Relaxed structures from a DFT study of an O vacancy near the interface of amorphous ZrO2 on amorphous Al2O3

They can include metastable forms and reference structures, such as a clean host or a free molecule. Learned potentials proposed many of the starting structures, and made any amorphous part.

A periodic cell (Al52O157Zr40), relaxed in HSE06:
249
Lattice="11 0 0 0 11 0 0 0 23.5601" pbc="T T T"
O 0.716 4.543 0.147
Zr -0.001 6.589 0.133
Al 3.267 7.199 0.093
Al 1.329 1.829 0.16
Zr 4.68 2.256 0.446
O 7.068 7.216 0.537
Zr 1.102 9.565 0.46
O 2.223 0.287 0.627
O 9.636 3.056 0.561
O 3.729 5.491 0.575
Zr 8.151 1.754 0.797
Zr 4.495 9.997 1.049
O 10.071 8.264 1.08
Zr 8.033 8.871 1.071
O 1.629 7.605 1.265
O 4.367 7.807 1.44
O 8.556 10.911 1.432
O 7.416 4.979 1.627
O 6.306 9.786 1.756
Zr 5.352 5.811 1.89
O 4.379 1.071 2.008
O 5.012 3.682 2.001
O 10.202 5.835 2.128
Zr 10.973 3.873 2.18
O 0.707 9.872 2.437
O 6.978 1.631 2.572
O 3.267 9.874 2.644
Zr 2.113 0.615 2.819
O 1.594 4.266 3.119
Zr 10.654 8.065 3.076
O 8.489 8.942 3.127
Zr 2.977 7.927 3.234
Zr 8.274 5.343 3.421
O 3.926 6.143 3.37
O 6.654 6.706 3.391
Zr 7.422 10.79 3.397
Zr 5.208 2.411 3.603
O 9.482 3.593 3.584
O 1.268 7.063 3.889
O 3.33 1.589 4.145
O 9.039 0.693 4.243
O 6.947 3.928 4.235
O 9.409 6.963 4.398
O 0.981 0.789 4.474
O 6.11 9.615 4.484
Zr 2.669 4.996 4.613
O 4.418 3.935 4.697
Zr 7.485 7.968 4.885
Zr 8.356 2.491 5.032
O 10.944 8.96 4.973
O 6.472 1.483 5.148
O 3.489 8.448 5.094
Zr 10.419 10.823 5.538
O 1.855 3.413 5.683
O 7.54 5.99 5.708
O 8.551 9.586 5.708
Zr 2.343 1.418 5.994
Zr 5.84 4.773 5.995
Zr 10.914 7.159 6.09
O 1.621 5.943 6.167
Zr 4.796 9.467 6.154
O 4.149 0.429 6.332
O 10.036 1.938 6.278
O 10.235 5.177 6.304
O 4.175 5.928 6.462
O 7.763 3.481 6.702
O 6.514 8.34 6.657
O 1.292 10.872 6.771
O 4.909 3.277 7.192
Zr 0.77 4.141 7.231
Zr 5.763 1.429 7.451
Zr 8.528 5.247 7.528
O 1.132 8.106 7.455
O 7.797 0.823 7.635
Zr 7.825 9.722 7.586
O 9.941 10.48 7.6
Zr 2.895 6.912 7.692
O 9.44 7.288 7.666
O 1.602 2.324 7.924
O 5.838 10.376 7.933
O 6.456 5.301 7.967
O 3.791 8.746 7.955
Zr 9.579 1.62 8.253
O 10.048 3.734 8.427
O 1.579 5.459 8.547
Zr 0.76 9.886 8.463
O 4.036 1.027 8.935
Zr 5.138 4.237 9.029
O 6.199 2.434 9.22
O 4.124 6.065 9.442
O 0.027 0.746 9.525
O 8.387 9.252 9.478
Zr 4.338 10.054 9.54
O 8.627 5.581 9.555
Zr 2.278 1.787 9.796
O 3.257 3.646 9.763
O 2.221 10.44 9.794
Zr 9.491 7.439 9.914
O 0.082 8.713 10.039
O 8.974 2.181 10.117
O 5.785 8.518 10.172
O 2.319 7.403 10.295
Zr 2.183 5.328 10.484
O 0.87 3.732 10.65
Zr 9.63 4.062 10.617
O 5.851 10.961 10.701
Zr 5.607 1.899 11.093
O 5.619 4.052 11.061
O 10.649 6.068 11.095
Zr 4.489 7.294 11.092
Zr 7.304 9.616 11.188
O 3.676 9.132 11.445
Zr 10.212 0.865 11.464
O 3.704 1.622 11.476
O 8.473 7.855 11.591
Zr 1.574 8.945 11.573
O 1.303 1.446 11.754
O 8.252 0.327 11.914
O 8.264 4.466 12.124
O 10.199 2.747 12.249
O 3.272 5.916 12.198
O 6.19 6.573 12.19
Al 6.547 4.842 12.264
O 10.972 10.114 12.283
Al 0.902 3.185 12.373
Al 2.738 1.219 12.931
O 6.468 2.084 12.913
Al 10.793 6.278 12.866
O 1.15 7.459 13.007
Al 7.573 7.348 13.113
O 0.705 4.79 13.218
O 6.986 9.099 13.152
O 2.115 10.467 13.406
Al 8.113 1.329 13.495
O 2.212 2.887 13.565
O 9.124 6.311 13.681
O 4.239 0.641 13.842
O 9.833 0.754 13.828
Al 2.767 6.576 13.808
O 6.635 4.633 14.024
Al 8.42 4.553 14.12
O 3.558 8.183 14.131
Al 0.322 10.67 14.058
Al 5.627 1.523 14.398
O 8.645 2.817 14.428
Al 3.58 10.008 14.437
O 7.034 0.452 14.695
O 4.398 5.873 14.654
Al 6.856 9.681 14.827
Al 1.52 4.066 14.857
O 6.786 7.323 14.892
O 0.84 1.178 15.097
Al 10.211 2.11 15.082
Al 4.914 7.542 15.182
Al 5.417 4.623 15.286
O 1.963 5.809 15.251
O 5.184 9.486 15.419
O 10.799 9.625 15.383
O 5.222 2.833 15.526
O 10.815 3.819 15.478
O 8.22 9.167 15.827
O 8.419 5.195 15.962
O 3.033 10.759 15.96
Al 8.191 7.301 16.087
Al 2.171 1.309 16.241
O 2.371 3.163 16.188
O 9.965 7.069 16.386
O 9.593 1.205 16.479
Al 9.308 10.407 16.536
Al 10.218 5.167 16.608
Al 0.04 8.448 16.678
O 4.323 7.364 16.844
O 5.836 4.866 17.049
Al 2.231 6.223 16.995
Al 4.319 10.307 17.184
Al 5.47 2.427 17.301
O 1.603 7.895 17.341
O 5.244 0.757 17.376
O 7.221 2.826 17.507
Al 7.624 4.622 17.488
O 0.694 5.463 17.53
Al 8.472 1.631 17.737
O 7.328 7.145 17.663
O 10.353 9.707 17.804
O 7.999 10.95 17.806
O 2.439 1.519 17.951
Al 2.508 3.36 17.982
Al 5.596 7.631 18.001
O 9.557 4.327 18.098
O 3.167 5.162 18.072
O 5.525 9.36 18.197
O 2.946 10.061 18.406
O 4.382 3.158 18.583
Al 4.88 4.972 18.623
Al 2.096 8.646 18.877
Al 6.894 10.201 18.911
O 1.14 3.517 19.163
Al 0.116 5.009 19.209
O 7.574 5.07 19.225
O 9.078 2.03 19.311
O 5.284 6.577 19.354
Al 7.964 6.899 19.436
Al 10.668 10.367 19.426
Al 2.643 0.499 19.464
O 9.701 6.753 19.584
O 7.629 8.789 19.697
O 0.821 0.622 19.793
Al 8.784 3.805 19.766
O 0.624 8.945 19.829
O 1.104 6.207 20.145
O 3.005 7.929 20.177
O 6.654 0.407 20.265
O 2.728 2.003 20.48
Al 0.975 2.299 20.451
O 5.309 4.43 20.454
Al 10.94 7.483 20.537
O 9.37 10.743 20.528
Al 3.94 3.225 20.606
Al 8.215 1.259 20.703
O 10.229 4.176 20.75
O 3.711 10.639 20.761
O 7.794 3.019 21.044
Al 2.655 6.328 21.007
Al 5.662 6.07 21.188
O 7.23 6.907 21.167
Al 5.235 0.279 21.442
O 2.96 4.555 21.369
Al 7.177 8.641 21.396
Al 3.916 8.893 21.39
O 5.032 2.232 21.622
O 5.618 9.36 21.677
Al 6.352 3.458 21.843
O 4.291 6.98 21.942
O 0.468 2.408 22.178
O 10.85 7.903 22.227
Al 9.425 10.537 22.27
O 8.435 0.977 22.474
Al 10.329 3.841 22.579
O 6.326 5.055 22.616
O 8.284 9.252 22.608
O 1.93 6.409 22.665
O 9.369 5.439 22.981
O 10.931 10.711 23.029
Al 2.494 4.63 23.14
O 3.1 8.989 23.067
O 5.072 0.35 23.224
O 6.601 2.688 23.503
O 2.832 2.893 23.5
Al 7.708 5.667 23.543

A periodic cell (Al52O157Zr40), relaxed in HSE06:
249
Lattice="11 0 0 0 11 0 0 0 23.5601" pbc="T T T"
O 0.711 4.61 0.056
Al 7.676 5.639 0.061
Zr 0.037 6.734 0.091
Al 3.249 7.268 0.08
Zr 4.659 2.256 0.41
O 7.208 7.255 0.536
O 3.688 5.572 0.575
Zr 1.365 9.684 0.65
O 10.121 2.585 0.785
Zr 8.189 1.733 0.901
O 10.191 8.416 1.129
Zr 8.075 8.929 1.134
O 1.338 0.879 1.222
O 1.687 7.63 1.159
Zr 4.528 9.96 1.159
O 8.714 10.94 1.365
O 4.347 7.867 1.46
O 7.378 4.977 1.7
O 6.437 9.874 1.881
O 4.281 1.073 1.99
O 4.982 3.702 2.001
Zr 5.225 5.799 1.953
Zr 10.898 4.102 2.143
O 10.252 5.979 2.112
O 6.976 1.587 2.579
O 1.177 9.528 2.761
Zr 2.407 0.384 2.916
O 1.548 4.17 3.05
Zr 10.641 8.028 3.133
O 8.541 8.947 3.181
O 3.789 9.884 3.204
Zr 2.913 8.071 3.344
O 3.807 6.199 3.358
O 6.574 6.722 3.444
O 9.454 3.67 3.549
Zr 8.143 5.344 3.53
Zr 5.218 2.436 3.597
Zr 7.411 10.77 3.583
O 1.221 6.973 3.932
O 9.142 0.734 4.172
O 3.454 1.638 4.244
O 6.904 3.863 4.269
O 9.368 6.916 4.431
O 1.096 0.727 4.513
O 4.403 4.022 4.642
Zr 2.594 5.011 4.57
O 6.091 9.517 4.556
Zr 7.475 7.957 4.936
Zr 8.396 2.468 5.027
O 10.868 8.926 5.042
O 6.574 1.361 5.095
O 3.393 8.264 5.335
Zr 10.473 10.85 5.532
O 1.838 3.417 5.666
O 7.51 5.933 5.695
O 8.453 9.731 5.654
Zr 2.375 1.428 6.02
Zr 5.795 4.745 6.019
Zr 10.906 7.136 6.118
O 1.621 5.919 6.18
Zr 4.771 9.422 6.186
O 10.042 1.909 6.28
O 10.234 5.154 6.323
O 4.159 0.372 6.364
O 4.184 5.869 6.54
O 7.8 3.436 6.707
O 6.547 8.295 6.715
O 1.311 10.881 6.822
O 4.905 3.224 7.173
Zr 0.791 4.142 7.25
Zr 5.748 1.385 7.517
Zr 8.524 5.211 7.536
O 1.107 8.095 7.48
O 9.396 7.296 7.643
Zr 7.83 9.723 7.592
O 9.939 10.468 7.587
O 7.781 0.817 7.71
Zr 2.896 6.935 7.657
O 1.621 2.335 7.929
O 6.462 5.255 7.982
O 3.793 8.739 8.024
O 5.839 10.335 7.952
Zr 9.569 1.616 8.267
O 10.056 3.721 8.435
Zr 0.75 9.883 8.476
O 1.587 5.478 8.555
O 4.037 1.017 8.94
Zr 5.106 4.233 9.035
O 6.179 2.44 9.24
O 0.019 0.748 9.531
O 4.121 6.067 9.468
O 8.399 9.262 9.489
O 8.639 5.577 9.552
Zr 4.332 10.05 9.579
Zr 2.268 1.782 9.808
O 3.244 3.641 9.768
O 2.211 10.445 9.82
Zr 9.486 7.444 9.915
O 8.972 2.184 10.13
O 0.074 8.712 10.059
O 5.791 8.527 10.204
O 2.309 7.41 10.337
Zr 2.172 5.345 10.493
O 0.867 3.73 10.647
Zr 9.636 4.062 10.623
O 5.862 10.977 10.703
Zr 5.603 1.907 11.118
O 5.603 4.059 11.064
O 10.655 6.07 11.093
Zr 4.487 7.292 11.105
Zr 7.31 9.625 11.193
Zr 10.207 0.872 11.478
O 3.698 1.613 11.476
O 3.678 9.14 11.463
O 8.474 7.855 11.589
Zr 1.572 8.956 11.585
O 1.3 1.45 11.762
O 8.251 0.339 11.929
O 8.255 4.462 12.12
O 3.282 5.916 12.212
O 6.192 6.578 12.196
O 10.201 2.757 12.262
Al 6.54 4.849 12.261
O 10.967 10.124 12.297
Al 0.906 3.192 12.374
Al 2.736 1.222 12.938
O 6.466 2.094 12.928
Al 10.799 6.285 12.864
O 1.15 7.47 13.02
Al 7.577 7.354 13.113
O 0.724 4.803 13.204
O 7.001 9.109 13.158
O 2.115 10.476 13.416
Al 8.111 1.335 13.509
O 2.219 2.893 13.564
O 9.127 6.309 13.665
O 4.244 0.646 13.842
O 9.834 0.764 13.839
Al 2.772 6.59 13.808
O 6.628 4.637 14.018
Al 8.414 4.556 14.105
O 3.565 8.195 14.138
Al 0.323 10.681 14.068
Al 5.628 1.526 14.412
O 8.639 2.824 14.438
Al 3.582 10.018 14.444
O 7.035 0.457 14.705
O 4.406 5.889 14.67
Al 6.862 9.686 14.833
Al 1.53 4.077 14.851
O 6.788 7.346 14.892
O 0.846 1.188 15.104
Al 10.214 2.12 15.083
O 1.976 5.819 15.241
Al 4.917 7.554 15.194
Al 5.419 4.629 15.288
O 10.817 3.83 15.446
O 5.191 9.497 15.437
O 10.799 9.64 15.393
O 5.229 2.838 15.537
O 8.22 9.189 15.846
O 8.407 5.212 15.936
O 3.047 10.776 15.966
Al 8.182 7.323 16.091
Al 2.182 1.322 16.244
O 2.377 3.174 16.184
O 9.959 7.08 16.349
O 9.607 1.218 16.491
Al 10.209 5.182 16.558
Al 9.316 10.421 16.554
Al 0.037 8.447 16.672
O 4.307 7.393 16.857
O 5.843 4.871 17.045
Al 2.251 6.24 16.981
Al 4.343 10.31 17.185
Al 5.484 2.434 17.313
O 1.599 7.903 17.343
O 5.255 0.766 17.388
O 7.235 2.825 17.526
Al 7.631 4.617 17.459
O 0.699 5.466 17.463
O 7.301 7.178 17.654
Al 8.506 1.652 17.765
O 10.363 9.701 17.813
O 8.03 10.972 17.849
O 2.468 1.54 17.954
Al 2.534 3.381 17.975
O 9.544 4.32 18.038
Al 5.579 7.654 18.02
O 3.179 5.174 18.064
O 5.55 9.382 18.23
O 2.961 10.066 18.398
O 4.402 3.175 18.589
Al 4.899 4.975 18.635
Al 2.099 8.658 18.876
Al 6.929 10.214 18.957
O 1.117 3.531 19.118
Al 0.113 5.048 19.121
O 7.563 5.085 19.189
O 9.138 2.07 19.335
O 5.28 6.583 19.367
O 9.704 6.773 19.376
Al 7.958 6.915 19.401
Al 10.684 10.359 19.428
Al 2.701 0.506 19.455
Al 8.778 3.853 19.732
O 7.677 8.797 19.722
O 0.864 0.597 19.761
O 0.633 8.944 19.86
O 1.125 6.252 20.038
O 3.041 7.972 20.165
O 6.725 0.432 20.32
Al 0.992 2.275 20.344
Al 10.885 7.451 20.416
O 2.733 2.03 20.475
O 5.331 4.437 20.487
O 9.412 10.761 20.548
Al 8.287 1.3 20.744
Al 3.952 3.245 20.662
O 10.2 4.405 20.656
O 3.766 10.673 20.743
Al 2.649 6.378 20.955
O 7.848 3.068 21.062
Al 5.665 6.085 21.215
O 7.253 6.892 21.154
O 2.952 4.619 21.32
Al 7.223 8.627 21.424
Al 3.954 8.928 21.386
Al 5.282 0.281 21.476
O 5.077 2.229 21.633
O 5.662 9.368 21.655
Al 6.394 3.465 21.878
O 0.281 2.465 21.998
O 4.306 7.038 21.96
O 10.516 7.698 22.083
Al 9.469 10.524 22.285
Al 10.412 4.025 22.383
O 8.612 1.058 22.514
O 1.91 6.51 22.585
O 8.284 9.312 22.64
O 6.302 5.067 22.66
O 0.052 10.798 22.943
Al 2.521 4.654 23.107
O 9.318 5.211 23.145
O 3.11 9.103 23.058
O 5.036 0.31 23.255
O 2.972 2.996 23.442
Al 0.321 1.477 23.5
O 6.67 2.67 23.521

A periodic cell (Al52O157Zr40, charge +2), relaxed in HSE06:
249
Lattice="11 0 0 0 11 0 0 0 23.5601" pbc="T T T"
O 2.607 2.734 0.014
Al 0.994 1.648 0.074
O 6.571 2.58 0.056
Zr 0.28 6.75 0.123
Al 7.808 5.353 0.166
O 8.258 7.018 0.391
O 3.647 5.301 0.49
Zr 5.059 9.498 0.468
Zr 4.557 2.158 0.599
Zr 1.569 9.71 0.682
Zr 8.401 2.017 0.839
O 10.649 8.618 1.039
Zr 8.529 8.835 0.951
O 10.626 2.348 1.073
O 4.738 7.495 1.069
O 2.001 7.585 1.102
O 8.744 0.098 1.326
O 1.901 0.646 1.32
O 6.694 9.58 1.518
O 7.249 4.987 1.801
O 3.518 9.737 1.76
O 4.931 3.609 2.027
Zr 5.208 5.63 1.954
O 10.467 6.07 1.971
Zr 10.928 4.089 2.17
O 4.606 1.072 2.263
O 7.304 1.809 2.713
O 1.323 9.499 2.745
Zr 3.028 8.057 2.973
O 1.574 4.271 3.053
O 8.785 8.989 3.053
Zr 7.608 10.841 3.119
Zr 2.766 0.214 3.185
Zr 10.8 8.023 3.162
O 3.908 6.296 3.35
O 6.569 6.75 3.428
O 9.429 3.715 3.549
Zr 8.097 5.357 3.678
Zr 5.273 2.514 3.77
O 1.501 7.012 3.771
O 3.494 1.705 4.344
O 9.434 6.882 4.336
O 6.4 9.79 4.346
O 3.522 9.481 4.414
O 8.977 0.498 4.499
O 1.217 0.723 4.511
O 6.886 3.939 4.458
O 4.352 4.167 4.622
Zr 2.511 5.22 4.599
Zr 7.444 8.082 4.795
O 0.036 8.939 4.967
Zr 8.364 2.428 5.104
O 6.423 1.601 5.318
Zr 10.666 10.861 5.55
O 1.815 3.564 5.649
O 7.458 6.036 5.729
Zr 5.585 5.07 6.012
Zr 2.348 1.587 6.116
O 8.823 8.866 6.055
O 10.175 1.993 6.231
O 1.374 6.091 6.183
Zr 4.679 9.608 6.186
O 10.032 5.237 6.343
O 3.945 6.236 6.33
Zr 10.482 7.297 6.268
O 4.122 0.543 6.435
O 6.33 8.459 6.495
O 7.966 3.265 6.905
O 1.335 10.969 6.887
O 4.85 3.401 7.147
Zr 0.646 4.229 7.169
Zr 5.761 1.514 7.426
O 0.899 8.2 7.525
O 9.906 10.579 7.537
O 7.759 0.774 7.585
Zr 7.792 9.708 7.603
Zr 8.413 5.158 7.658
Zr 2.594 7.019 7.779
O 3.616 8.871 7.781
O 1.606 2.463 7.923
O 6.346 5.347 7.93
O 9.311 7.145 7.932
O 5.771 10.415 7.902
Zr 9.467 1.723 8.192
O 10.034 3.796 8.49
O 1.479 5.445 8.554
Zr 0.645 9.993 8.557
O 3.974 1.082 8.983
Zr 5.056 4.254 9.057
O 6.154 2.481 9.21
O 4.076 6.089 9.413
O 10.979 0.845 9.504
O 8.309 9.284 9.46
Zr 4.265 10.106 9.529
O 8.464 5.505 9.685
Zr 2.206 1.847 9.823
O 3.206 3.7 9.782
O 2.159 10.482 9.842
Zr 9.428 7.4 10.003
O 8.904 2.19 10.108
O 2.237 7.441 10.112
O 5.72 8.557 10.097
O 10.977 8.767 10.095
Zr 2.115 5.353 10.486
O 0.844 3.73 10.676
Zr 9.573 4.04 10.662
O 5.763 10.98 10.705
Zr 4.484 7.298 11.044
Zr 5.541 1.925 11.095
O 5.561 4.071 11.076
O 10.607 6.071 11.113
Zr 7.229 9.653 11.196
O 3.617 9.104 11.41
Zr 10.168 0.869 11.465
O 3.638 1.695 11.487
O 8.386 7.9 11.612
Zr 1.517 8.959 11.578
O 1.249 1.447 11.774
O 8.209 0.325 11.917
O 8.219 4.452 12.187
O 3.203 6.005 12.153
O 6.144 6.58 12.18
O 10.153 2.738 12.267
Al 6.5 4.845 12.284
O 10.947 10.134 12.294
Al 0.862 3.188 12.394
Al 2.693 1.225 12.936
O 6.435 2.085 12.899
Al 10.744 6.288 12.895
O 1.105 7.475 12.991
Al 7.507 7.371 13.122
O 6.886 9.124 13.15
O 0.671 4.807 13.214
O 2.087 10.464 13.416
Al 8.079 1.325 13.512
O 2.181 2.9 13.574
O 9.066 6.34 13.68
O 4.225 0.626 13.786
O 9.795 0.747 13.839
Al 2.735 6.602 13.798
O 6.566 4.603 14.041
Al 8.36 4.536 14.125
O 3.542 8.196 14.139
Al 0.294 10.675 14.072
Al 5.593 1.519 14.371
Al 3.563 10.021 14.434
O 8.597 2.802 14.456
O 4.359 5.851 14.63
O 6.987 0.455 14.707
Al 6.823 9.682 14.84
Al 1.488 4.088 14.852
O 6.747 7.343 14.881
O 0.826 1.183 15.09
Al 10.181 2.104 15.083
O 1.939 5.829 15.235
Al 4.882 7.516 15.173
Al 5.345 4.577 15.297
O 10.782 3.813 15.443
O 10.786 9.631 15.404
O 5.159 9.494 15.473
O 5.183 2.755 15.586
O 8.204 9.181 15.825
O 8.387 5.194 15.935
Al 8.181 7.301 16.05
O 3.093 10.842 15.953
Al 2.165 1.345 16.218
O 2.349 3.196 16.183
O 9.955 7.046 16.334
O 9.61 1.2 16.502
Al 10.193 5.16 16.564
Al 9.297 10.404 16.572
Al 0.013 8.422 16.668
O 4.272 7.321 16.83
O 5.811 4.857 17.03
Al 2.241 6.212 16.984
Al 4.338 10.273 17.175
O 1.558 7.855 17.342
Al 5.478 2.358 17.362
Al 7.599 4.608 17.447
O 7.216 2.81 17.534
O 0.704 5.381 17.466
O 7.303 7.171 17.614
O 5.284 0.686 17.655
Al 8.516 1.659 17.769
O 10.341 9.663 17.83
O 2.486 1.541 17.926
O 8.008 10.984 17.855
Al 2.486 3.387 17.969
Al 5.571 7.602 17.96
O 9.523 4.3 18.055
O 3.167 5.159 18.115
O 5.5 9.308 18.216
O 2.92 10.001 18.347
O 4.403 3.16 18.621
Al 4.914 4.964 18.635
Al 2.056 8.603 18.865
Al 6.808 10.278 18.898
Al 0.07 4.962 19.119
O 1.101 3.461 19.162
O 7.522 5.093 19.174
O 9.118 2.074 19.348
O 5.336 6.568 19.337
O 9.687 6.771 19.334
Al 2.741 0.445 19.37
Al 7.95 6.947 19.351
Al 10.693 10.306 19.443
O 0.926 0.509 19.734
Al 8.69 3.837 19.747
O 7.633 8.88 19.684
O 0.616 8.872 19.909
O 1.101 6.157 20.02
O 3.053 7.864 20.078
O 6.703 0.376 20.423
Al 1.065 2.169 20.354
Al 10.869 7.352 20.423
O 2.814 1.903 20.456
O 5.311 4.442 20.508
Al 3.968 3.214 20.559
O 3.93 10.55 20.634
O 9.505 10.836 20.604
Al 8.281 1.295 20.747
O 10.088 4.393 20.712
Al 2.664 6.241 20.859
O 7.677 3.007 20.988
O 7.324 6.948 21.114
Al 5.785 6.059 21.155
O 2.887 4.456 21.302
Al 4.016 8.807 21.254
Al 5.197 0.475 21.441
Al 7.368 8.692 21.4
O 4.992 2.283 21.7
O 4.334 6.876 21.828
O 0.412 2.403 22.002
Al 6.349 3.45 21.974
O 5.72 9.142 21.98
O 10.469 7.414 22.1
Al 9.71 10.769 22.348
Al 10.393 3.823 22.353
O 8.776 1.256 22.518
O 1.97 6.421 22.512
O 8.488 9.467 22.568
O 6.405 5.094 22.682
O 3.172 8.943 22.874
Al 2.417 4.469 23.048
O 0.334 10.911 23.052
O 4.924 0.328 23.208
O 9.014 4.079 23.455
O 0.6 4.621 23.51
Al 3.401 7.03 23.451

A periodic cell (Al52O157Zr40, charge -1, net moment 1 μB), relaxed in HSE06:
249
Lattice="11 0 0 0 11 0 0 0 23.5601" pbc="T T T"
Al 1.294 1.775 0.132
O 0.723 4.539 0.098
Al 7.733 5.628 0.056
Zr 0.028 6.583 0.146
Al 3.294 7.18 0.11
Zr 1.098 9.541 0.444
Zr 4.662 2.241 0.462
O 9.623 3.071 0.488
O 2.236 0.253 0.625
O 3.755 5.469 0.572
O 7.091 7.195 0.557
Zr 8.152 1.774 0.843
O 10.09 8.286 1.067
Zr 8.035 8.857 1.078
Zr 4.496 9.988 1.067
O 1.659 7.593 1.266
O 8.557 10.918 1.438
O 4.38 7.796 1.458
O 7.395 4.927 1.669
O 6.316 9.781 1.751
Zr 5.389 5.784 1.937
O 4.372 1.05 2.014
O 4.975 3.653 2.014
Zr 10.943 3.865 2.117
O 10.293 5.886 2.115
O 0.724 9.844 2.426
O 6.967 1.619 2.61
O 3.279 9.864 2.673
Zr 2.097 0.588 2.81
O 1.571 4.218 3.095
Zr 10.638 8.029 3.069
O 8.492 8.921 3.125
Zr 2.975 7.913 3.241
O 9.459 3.427 3.408
O 3.902 6.124 3.381
O 6.615 6.702 3.422
Zr 7.435 10.782 3.417
Zr 8.314 5.282 3.548
Zr 5.186 2.411 3.626
O 1.268 7.044 3.897
O 3.304 1.568 4.142
O 9.039 0.699 4.231
O 6.803 3.894 4.228
O 9.413 6.958 4.431
O 0.965 0.766 4.466
O 6.089 9.605 4.476
Zr 2.603 4.981 4.573
O 4.33 3.913 4.726
Zr 7.455 7.946 4.867
Zr 8.335 2.552 4.987
O 10.929 8.956 4.97
O 3.473 8.436 5.115
O 6.44 1.477 5.2
Zr 10.392 10.828 5.52
O 1.787 3.4 5.671
O 7.521 5.961 5.698
O 8.515 9.608 5.685
Zr 2.322 1.421 5.979
Zr 5.796 4.757 5.982
Zr 10.901 7.162 6.092
Zr 4.785 9.473 6.145
O 1.603 5.934 6.17
O 4.128 0.432 6.341
O 10.017 1.945 6.282
O 10.219 5.172 6.301
O 4.17 5.94 6.489
O 7.702 3.468 6.718
O 6.501 8.333 6.651
O 1.28 10.882 6.776
O 4.87 3.279 7.202
Zr 0.754 4.141 7.232
Zr 5.778 1.444 7.405
Zr 8.499 5.221 7.512
O 1.122 8.111 7.455
Zr 7.815 9.714 7.572
O 9.929 10.468 7.588
O 7.791 0.809 7.666
Zr 2.889 6.913 7.678
O 9.422 7.294 7.662
O 1.605 2.334 7.934
O 5.829 10.385 7.92
O 6.437 5.311 7.967
O 3.783 8.75 7.962
Zr 9.566 1.613 8.239
O 10.03 3.731 8.424
Zr 0.751 9.888 8.449
O 1.572 5.466 8.551
O 4.035 1.034 8.959
Zr 5.127 4.245 9.021
O 6.196 2.447 9.205
O 0.016 0.741 9.521
O 8.62 5.576 9.547
O 4.109 6.072 9.45
O 8.379 9.248 9.472
Zr 4.335 10.06 9.529
Zr 2.281 1.788 9.791
O 3.247 3.652 9.781
O 2.213 10.435 9.796
Zr 9.482 7.439 9.896
O 0.071 8.716 10.037
O 8.973 2.183 10.121
O 5.78 8.519 10.173
O 2.307 7.409 10.315
Zr 2.172 5.334 10.483
Zr 9.623 4.063 10.607
O 0.85 3.743 10.651
O 5.851 10.961 10.703
Zr 5.6 1.903 11.066
O 5.617 4.057 11.057
O 10.642 6.075 11.092
Zr 4.478 7.299 11.092
Zr 7.303 9.617 11.178
O 3.673 9.139 11.448
Zr 10.21 0.869 11.453
O 3.703 1.631 11.484
O 8.464 7.853 11.582
Zr 1.569 8.955 11.56
O 1.298 1.453 11.752
O 8.257 0.324 11.914
O 8.262 4.476 12.128
O 3.268 5.921 12.206
O 6.182 6.577 12.194
O 10.19 2.746 12.254
Al 6.542 4.846 12.26
O 10.967 10.119 12.286
Al 0.891 3.191 12.37
Al 2.733 1.228 12.928
O 6.469 2.087 12.896
Al 10.789 6.287 12.86
O 1.146 7.467 13.013
Al 7.57 7.354 13.105
O 0.694 4.796 13.22
O 6.988 9.104 13.151
O 2.113 10.477 13.406
Al 8.114 1.336 13.486
O 2.204 2.896 13.562
O 9.121 6.323 13.681
O 4.233 0.653 13.848
O 9.827 0.755 13.84
Al 2.759 6.589 13.807
O 6.633 4.639 14.022
Al 8.418 4.56 14.111
O 3.557 8.191 14.138
Al 0.32 10.675 14.056
Al 5.629 1.535 14.383
O 8.643 2.825 14.428
Al 3.578 10.018 14.433
O 7.033 0.463 14.688
O 4.396 5.882 14.663
Al 6.861 9.691 14.822
Al 1.518 4.071 14.854
O 6.786 7.331 14.894
O 0.842 1.185 15.095
Al 10.21 2.115 15.081
Al 4.917 7.549 15.184
Al 5.42 4.633 15.287
O 1.959 5.814 15.253
O 5.189 9.498 15.418
O 10.806 9.634 15.392
O 5.229 2.84 15.523
O 10.817 3.824 15.481
O 8.225 9.178 15.824
O 8.423 5.206 15.956
O 3.035 10.76 15.96
Al 8.197 7.308 16.081
Al 2.176 1.312 16.236
O 2.373 3.168 16.185
O 9.971 7.078 16.387
O 9.603 1.216 16.485
Al 9.314 10.417 16.539
Al 10.22 5.171 16.607
Al 0.045 8.456 16.688
O 4.336 7.384 16.848
O 5.846 4.878 17.047
Al 2.225 6.223 16.996
Al 4.337 10.302 17.172
Al 5.479 2.428 17.296
O 1.61 7.899 17.344
O 5.249 0.76 17.371
O 7.227 2.833 17.508
Al 7.633 4.63 17.487
O 0.691 5.471 17.538
Al 8.482 1.643 17.744
O 7.346 7.155 17.665
O 10.353 9.714 17.812
O 8.005 10.963 17.804
O 2.453 1.52 17.944
Al 2.519 3.361 17.981
Al 5.612 7.636 18.004
O 9.553 4.329 18.088
O 3.174 5.165 18.062
O 5.548 9.366 18.195
O 2.969 10.055 18.399
O 4.394 3.165 18.573
Al 4.888 4.977 18.623
Al 2.117 8.645 18.88
Al 6.91 10.211 18.916
O 1.145 3.521 19.158
Al 0.124 5.022 19.221
O 7.587 5.084 19.224
O 9.087 2.037 19.319
O 5.29 6.578 19.349
Al 7.992 6.915 19.436
Al 10.678 10.369 19.439
Al 2.67 0.492 19.455
O 9.729 6.774 19.599
O 7.67 8.812 19.694
O 0.847 0.615 19.779
Al 8.784 3.814 19.766
O 0.643 8.95 19.824
O 1.125 6.212 20.155
O 3.023 7.93 20.182
O 6.671 0.415 20.267
Al 1.002 2.289 20.433
O 2.754 2.003 20.46
O 5.326 4.43 20.454
Al 3.964 3.225 20.61
Al 10.972 7.497 20.561
O 9.401 10.765 20.56
Al 8.23 1.266 20.725
O 10.224 4.217 20.734
O 3.728 10.635 20.758
Al 2.683 6.326 21.017
O 7.811 3.025 21.053
O 7.243 6.927 21.142
Al 5.697 6.064 21.194
Al 5.25 0.278 21.45
O 2.977 4.548 21.363
Al 7.208 8.653 21.392
Al 3.941 8.886 21.399
O 5.052 2.227 21.62
O 5.643 9.363 21.664
Al 6.372 3.448 21.87
O 4.32 6.972 21.938
O 0.466 2.408 22.136
O 10.928 7.955 22.248
Al 9.436 10.565 22.311
O 8.417 0.982 22.499
Al 10.338 3.854 22.546
O 6.381 5.054 22.609
O 8.311 9.252 22.612
O 1.96 6.402 22.669
O 9.386 5.466 22.991
Al 2.512 4.613 23.14
O 3.124 8.972 23.07
O 10.95 10.78 23.058
O 5.062 0.337 23.227
O 6.591 2.675 23.526
O 2.816 2.861 23.484
